Relaxed point defects in LaSe2Cu (P3m1)

Each is one defect in a periodic cell, named by the atoms that it adds and removes. Nearby atoms may have rearranged, and its site needn't be the most stable one. Unless it was free, the lattice is the bulk crystal's, which may come from another functional.

One Se vacancy (Cu18La18Se35), relaxed in r2SCAN:
71
Lattice="-12.763 0 0 6.3815 -11.0531 0 -19.1445 11.0531 13.061" pbc="T T T"
La -6.358 -11.042 -0.001
La -2.091 -11.002 0.04
La -4.191 -7.365 0.04
La -6.35 -3.668 0.018
La -2.101 -3.672 0.025
La -4.229 0.014 0.025
La -8.465 -7.361 0.056
La 0.002 -7.369 0.089
La -10.605 -3.653 0.056
Se -2.123 -8.596 1.644
Se -8.475 -4.895 1.639
Se -4.229 -4.89 1.633
Se -6.348 -1.22 1.633
Se -2.092 -1.209 1.635
Se -6.298 -8.633 1.685
Se 2.176 -8.595 1.65
Se 0.027 -4.874 1.65
Se -10.624 -1.14 1.685
Cu -10.638 -1.477 4.045
Cu -12.978 2.576 4.045
Cu -12.767 -4.895 4.084
Cu -8.511 -4.916 4.07
Cu -4.196 -4.856 4.062
Cu -14.875 -1.221 4.068
Cu -6.301 -1.208 4.062
Cu -17.002 2.442 4.084
Cu -10.972 1.032 4.193
Se -10.611 -6.128 4.711
Se -6.385 -6.104 4.691
Se -12.761 -2.459 4.747
Se -8.477 -2.481 4.691
Se -4.219 -2.438 4.743
Se -14.89 1.229 4.747
Se -2.11 -6.008 4.753
Se -6.257 1.174 4.753
La -8.471 0.005 6.428
La -10.611 3.712 6.428
La -19.143 3.683 6.484
La -14.87 -3.67 6.626
La -10.617 -3.684 6.602
La -6.36 -3.674 6.564
La -16.993 0.008 6.626
La -12.733 0.016 6.571
La -14.879 3.697 6.602
Se -19.208 -1.205 8.148
Se -10.559 -1.175 8.136
Se -21.305 2.435 8.065
Se -12.677 2.493 8.136
Se -23.409 6.071 8.148
Se -14.819 -1.189 8.206
Se -17.034 2.504 8.182
Se -19.11 6.1 8.182
Se -14.855 6.159 8.193
Cu -21.247 2.469 10.522
Cu -19.132 -1.203 10.582
Cu -14.856 -1.21 10.621
Cu -10.6 -1.209 10.576
Cu -16.994 2.487 10.609
Cu -12.727 2.475 10.576
Cu -23.369 6.137 10.582
Cu -19.105 6.143 10.609
Cu -14.866 6.153 10.621
Se -23.37 1.243 11.219
Se -19.12 1.253 11.228
Se -14.86 1.256 11.237
Se -25.497 4.917 11.249
Se -21.236 4.919 11.228
Se -27.633 8.617 11.249
Se -23.374 8.609 11.216
Se -19.104 8.606 11.237
Se -16.983 4.931 11.29
